Relaxed structures from a DFT study of these cases:
- Sb in place of one Si atom in the top plane of the Si-terminated NbSi2(10-12) surface
- Sb in place of one Si atom 0.4 Å below the Si-terminated NbSi2(10-12) surface
- Sb in place of one Si atom 1.9 Å below the Si-terminated NbSi2(10-12) surface
- Sb in place of one Si atom 4.1 Å below the Si-terminated NbSi2(10-12) surface

They can include metastable forms, forms that only their symmetry keeps from distorting, and reference structures, such as a clean host or a free molecule. Many lattices were held, and may come from another functional. Learned potentials proposed many of the starting structures, and made any amorphous part.

A slab (24 Nb, 1 Sb and 51 Si atoms), relaxed in rev-vdW-DF2 with the first 24 atoms held:
76
Lattice="9.6135 0 0 0 10.6258 0 0 0 23.9" pbc="T T F"
Si 1.15 6.619 5.537
Si 5.957 6.619 5.537
Si 3.553 10.208 5.5
Si 8.36 10.208 5.5
Si 2.403 2.51 5.987
Si 7.21 2.51 5.987
Si 3.657 5.579 6.362
Si 8.464 5.579 6.362
Nb 1.202 9.098 6.381
Nb 6.008 9.098 6.381
Nb 0 1.47 6.812
Nb 4.807 1.47 6.812
Nb 1.202 4.468 7.243
Nb 6.008 4.468 7.243
Si 3.657 7.987 7.262
Si 8.464 7.987 7.262
Si 2.403 0.43 7.637
Si 7.21 0.43 7.637
Si 3.553 3.358 8.124
Si 8.36 3.358 8.124
Si 1.15 6.947 8.087
Si 5.957 6.947 8.087
Si 0 9.874 8.573
Si 4.807 9.874 8.573
Si 1.252 2.304 8.929
Si 6.058 2.306 8.935
Nb 3.594 5.83 8.975
Nb 8.399 5.83 8.978
Nb 2.391 8.822 9.413
Nb 7.196 8.823 9.414
Nb 3.598 1.2 9.837
Nb 8.404 1.2 9.835
Si 1.245 4.712 9.826
Si 6.05 4.713 9.831
Si 4.794 7.799 10.219
Si 9.6 7.797 10.217
Si 1.137 0.093 10.723
Si 5.943 0.099 10.725
Si 3.556 3.689 10.702
Si 8.359 3.69 10.699
Si 2.385 6.616 11.148
Si 7.184 6.612 11.156
Nb 1.203 2.581 11.552
Nb 6.013 2.588 11.573
Si 3.65 9.693 11.557
Si 8.458 9.691 11.553
Nb 0.003 5.607 11.97
Nb 4.81 5.595 11.991
Si 3.657 1.481 12.439
Si 8.479 1.475 12.434
Nb 1.178 8.569 12.407
Nb 5.986 8.574 12.409
Si 2.38 4.551 12.799
Si 7.218 4.56 12.819
Si 1.173 0.386 13.346
Si 3.528 7.462 13.264
Si 8.34 7.463 13.265
Si 5.985 0.378 13.352
Si 4.779 3.343 13.796
Si 9.603 3.335 13.79
Nb 3.572 9.922 14.133
Nb 8.379 9.927 14.13
Si 1.2 6.48 14.281
Si 5.993 6.468 14.278
Nb 2.391 2.334 14.508
Nb 7.212 2.315 14.506
Nb 3.581 5.316 14.935
Nb 8.447 5.317 14.949
Si 6.022 8.949 15.048
Si 1.217 8.975 15.043
Si 0.041 1.32 15.308
Si 4.845 1.306 15.298
Si 1.182 4.405 15.684
Si 3.914 7.747 15.655
Si 8.752 7.755 15.658
Sb 6.021 4.373 16.128

A slab (24 Nb, 1 Sb and 51 Si atoms), relaxed in rev-vdW-DF2 with the first 24 atoms held:
76
Lattice="9.6135 0 0 0 10.6258 0 0 0 23.9" pbc="T T F"
Si 1.15 6.619 5.537
Si 5.957 6.619 5.537
Si 3.553 10.208 5.5
Si 8.36 10.208 5.5
Si 2.403 2.51 5.987
Si 7.21 2.51 5.987
Si 3.657 5.579 6.362
Si 8.464 5.579 6.362
Nb 1.202 9.098 6.381
Nb 6.008 9.098 6.381
Nb 0 1.47 6.812
Nb 4.807 1.47 6.812
Nb 1.202 4.468 7.243
Nb 6.008 4.468 7.243
Si 3.657 7.987 7.262
Si 8.464 7.987 7.262
Si 2.403 0.43 7.637
Si 7.21 0.43 7.637
Si 3.553 3.358 8.124
Si 8.36 3.358 8.124
Si 1.15 6.947 8.087
Si 5.957 6.947 8.087
Si 0 9.874 8.573
Si 4.807 9.874 8.573
Si 1.25 2.303 8.937
Si 6.062 2.305 8.93
Nb 3.591 5.83 8.974
Nb 8.403 5.832 8.977
Nb 2.39 8.823 9.412
Nb 7.194 8.823 9.411
Nb 3.597 1.2 9.833
Nb 8.407 1.199 9.843
Si 1.245 4.711 9.828
Si 6.052 4.714 9.827
Si 4.789 7.8 10.214
Si 9.601 7.798 10.221
Si 1.141 0.092 10.729
Si 5.94 0.094 10.725
Si 3.555 3.691 10.696
Si 8.365 3.687 10.703
Si 7.189 6.617 11.149
Si 2.382 6.619 11.151
Si 8.453 9.683 11.55
Nb 1.208 2.578 11.572
Nb 6.011 2.584 11.553
Si 3.643 9.693 11.56
Nb 0.002 5.61 11.963
Nb 4.807 5.61 11.965
Si 3.667 1.474 12.435
Nb 1.172 8.575 12.416
Nb 5.981 8.568 12.404
Si 8.465 1.455 12.459
Si 2.385 4.57 12.793
Si 7.192 4.559 12.796
Si 5.991 0.39 13.342
Si 8.328 7.446 13.271
Si 3.526 7.461 13.27
Si 1.151 0.412 13.372
Si 4.793 3.35 13.786
Si 9.607 3.334 13.805
Nb 3.572 9.925 14.137
Nb 8.368 9.892 14.12
Si 1.174 6.474 14.286
Si 5.98 6.48 14.297
Nb 2.424 2.362 14.498
Nb 7.181 2.367 14.503
Nb 3.595 5.315 14.937
Nb 8.403 5.295 14.944
Si 1.204 8.934 15.046
Si 6.011 8.969 15.039
Si 4.858 1.332 15.299
Si 1.184 4.428 15.688
Si 5.969 4.407 15.685
Si 3.902 7.744 15.668
Si 8.704 7.72 15.666
Sb 0.027 1.278 15.784

A slab (24 Nb, 1 Sb and 51 Si atoms), relaxed in rev-vdW-DF2 with the first 24 atoms held:
76
Lattice="9.6135 0 0 0 10.6258 0 0 0 23.9" pbc="T T F"
Si 1.15 6.619 5.537
Si 5.957 6.619 5.537
Si 3.553 10.208 5.5
Si 8.36 10.208 5.5
Si 2.403 2.51 5.987
Si 7.21 2.51 5.987
Si 3.657 5.579 6.362
Si 8.464 5.579 6.362
Nb 1.202 9.098 6.381
Nb 6.008 9.098 6.381
Nb 0 1.47 6.812
Nb 4.807 1.47 6.812
Nb 1.202 4.468 7.243
Nb 6.008 4.468 7.243
Si 3.657 7.987 7.262
Si 8.464 7.987 7.262
Si 2.403 0.43 7.637
Si 7.21 0.43 7.637
Si 3.553 3.358 8.124
Si 8.36 3.358 8.124
Si 1.15 6.947 8.087
Si 5.957 6.947 8.087
Si 0 9.874 8.573
Si 4.807 9.874 8.573
Si 1.254 2.305 8.933
Si 6.06 2.308 8.927
Nb 3.596 5.831 8.98
Nb 8.403 5.832 8.977
Nb 2.389 8.824 9.411
Nb 7.197 8.824 9.412
Nb 3.597 1.197 9.835
Nb 8.401 1.199 9.838
Si 1.248 4.716 9.831
Si 6.051 4.716 9.829
Si 4.802 7.797 10.218
Si 9.6 7.802 10.215
Si 1.129 0.092 10.724
Si 5.94 0.091 10.713
Si 3.554 3.691 10.713
Si 8.373 3.692 10.695
Si 2.388 6.623 11.154
Si 7.185 6.625 11.151
Nb 6.03 2.576 11.538
Nb 1.207 2.585 11.568
Si 3.645 9.657 11.557
Si 8.453 9.691 11.561
Nb 0.002 5.621 11.968
Nb 4.807 5.622 11.971
Si 3.591 1.392 12.414
Si 8.477 1.479 12.448
Nb 1.169 8.567 12.408
Nb 5.982 8.572 12.427
Si 2.34 4.595 12.83
Si 7.248 4.582 12.78
Si 1.136 0.379 13.347
Si 5.991 0.409 13.292
Si 3.514 7.463 13.306
Si 8.322 7.469 13.273
Si 9.606 3.328 13.815
Sb 4.816 3.317 13.935
Nb 3.576 9.939 14.14
Nb 8.374 9.928 14.148
Si 1.164 6.502 14.319
Si 5.975 6.486 14.292
Nb 2.332 2.296 14.528
Nb 7.273 2.304 14.568
Nb 8.412 5.315 14.954
Nb 3.558 5.399 15.016
Si 1.204 8.988 15.038
Si 6.003 9.031 15.07
Si 0.06 1.318 15.35
Si 5.108 0.97 15.491
Si 1.163 4.4 15.701
Si 8.71 7.748 15.665
Si 3.972 7.789 15.702
Si 6.071 4.608 15.914

A slab (24 Nb, 1 Sb and 51 Si atoms), relaxed in rev-vdW-DF2 with the first 24 atoms held:
76
Lattice="9.6135 0 0 0 10.6258 0 0 0 23.9" pbc="T T F"
Si 1.15 6.619 5.537
Si 5.957 6.619 5.537
Si 3.553 10.208 5.5
Si 8.36 10.208 5.5
Si 2.403 2.51 5.987
Si 7.21 2.51 5.987
Si 3.657 5.579 6.362
Si 8.464 5.579 6.362
Nb 1.202 9.098 6.381
Nb 6.008 9.098 6.381
Nb 0 1.47 6.812
Nb 4.807 1.47 6.812
Nb 1.202 4.468 7.243
Nb 6.008 4.468 7.243
Si 3.657 7.987 7.262
Si 8.464 7.987 7.262
Si 2.403 0.43 7.637
Si 7.21 0.43 7.637
Si 3.553 3.358 8.124
Si 8.36 3.358 8.124
Si 1.15 6.947 8.087
Si 5.957 6.947 8.087
Si 0 9.874 8.573
Si 4.807 9.874 8.573
Si 1.248 2.304 8.927
Si 6.053 2.31 8.938
Nb 3.597 5.831 8.975
Nb 8.411 5.832 8.974
Nb 2.392 8.826 9.416
Nb 7.204 8.824 9.42
Nb 3.592 1.188 9.842
Nb 8.404 1.203 9.836
Si 1.245 4.71 9.827
Si 6.059 4.725 9.814
Si 4.798 7.805 10.228
Si 9.6 7.802 10.219
Si 1.132 0.084 10.734
Si 5.949 0.104 10.667
Si 3.589 3.662 10.704
Si 8.345 3.698 10.695
Si 2.376 6.608 11.15
Si 7.199 6.617 11.164
Nb 1.192 2.575 11.541
Nb 6.016 2.57 11.545
Si 3.642 9.714 11.58
Si 8.461 9.702 11.584
Nb 4.801 5.628 11.918
Nb 9.612 5.593 11.977
Si 8.466 1.474 12.443
Nb 1.193 8.556 12.408
Nb 6.002 8.588 12.432
Si 3.631 1.5 12.471
Si 2.468 4.497 12.765
Si 7.128 4.535 12.827
Si 5.891 0.503 13.14
Si 3.554 7.454 13.252
Si 8.367 7.487 13.265
Si 1.221 0.364 13.384
Si 9.584 3.36 13.756
Si 5.985 6.357 14.155
Nb 3.639 9.869 14.173
Nb 8.332 9.957 14.196
Si 1.268 6.473 14.256
Nb 2.35 2.407 14.51
Nb 7.191 2.365 14.54
Nb 3.674 5.151 14.918
Nb 8.461 5.355 14.932
Si 1.201 8.938 15.039
Si 6.036 8.65 15.104
Si 0.025 1.416 15.271
Si 5.807 0.396 15.452
Si 1.157 4.457 15.676
Si 3.845 7.597 15.677
Si 8.596 7.786 15.696
Si 6.204 4.638 15.876
Sb 4.591 2.644 16.381

A slab (24 Nb, 1 Sb and 51 Si atoms), relaxed in rev-vdW-DF2 with the first 24 atoms held:
76
Lattice="9.6135 0 0 0 10.6258 0 0 0 23.9" pbc="T T F"
Si 1.15 6.619 5.537
Si 5.957 6.619 5.537
Si 3.553 10.208 5.5
Si 8.36 10.208 5.5
Si 2.403 2.51 5.987
Si 7.21 2.51 5.987
Si 3.657 5.579 6.362
Si 8.464 5.579 6.362
Nb 1.202 9.098 6.381
Nb 6.008 9.098 6.381
Nb 0 1.47 6.812
Nb 4.807 1.47 6.812
Nb 1.202 4.468 7.243
Nb 6.008 4.468 7.243
Si 3.657 7.987 7.262
Si 8.464 7.987 7.262
Si 2.403 0.43 7.637
Si 7.21 0.43 7.637
Si 3.553 3.358 8.124
Si 8.36 3.358 8.124
Si 1.15 6.947 8.087
Si 5.957 6.947 8.087
Si 0 9.874 8.573
Si 4.807 9.874 8.573
Si 1.256 2.316 8.932
Si 6.064 2.312 8.933
Nb 3.593 5.83 8.98
Nb 8.393 5.831 8.981
Nb 2.393 8.818 9.422
Nb 7.174 8.807 9.373
Nb 3.603 1.207 9.839
Nb 8.411 1.233 9.831
Si 1.247 4.716 9.839
Si 6.046 4.715 9.836
Si 0.064 7.713 10.196
Si 4.798 7.794 10.227
Si 1.233 0.14 10.706
Si 5.877 0.099 10.713
Si 3.558 3.691 10.708
Si 8.36 3.715 10.703
Si 2.403 6.597 11.177
Si 7.187 6.605 11.18
Nb 1.204 2.594 11.575
Nb 6.014 2.583 11.568
Si 3.646 9.684 11.574
Sb 8.433 9.691 11.619
Nb 0.005 5.614 11.999
Nb 4.816 5.597 11.992
Nb 1.224 8.554 12.442
Si 3.671 1.478 12.463
Si 8.476 1.642 12.473
Nb 5.939 8.548 12.455
Si 2.395 4.556 12.823
Si 7.2 4.559 12.836
Si 3.531 7.441 13.309
Si 1.189 0.394 13.388
Si 5.981 0.395 13.39
Si 8.303 7.404 13.398
Si 4.81 3.337 13.815
Si 0.021 3.361 13.855
Nb 3.578 9.919 14.149
Si 1.184 6.471 14.336
Si 5.98 6.467 14.342
Nb 8.39 9.925 14.302
Nb 2.411 2.35 14.541
Nb 7.206 2.35 14.558
Nb 3.605 5.3 14.97
Nb 8.413 5.296 14.999
Si 1.234 8.951 15.077
Si 5.989 8.982 15.091
Si 4.853 1.325 15.344
Si 0.069 1.332 15.358
Si 1.192 4.405 15.746
Si 5.971 4.391 15.728
Si 3.895 7.738 15.704
Si 8.756 7.715 15.771
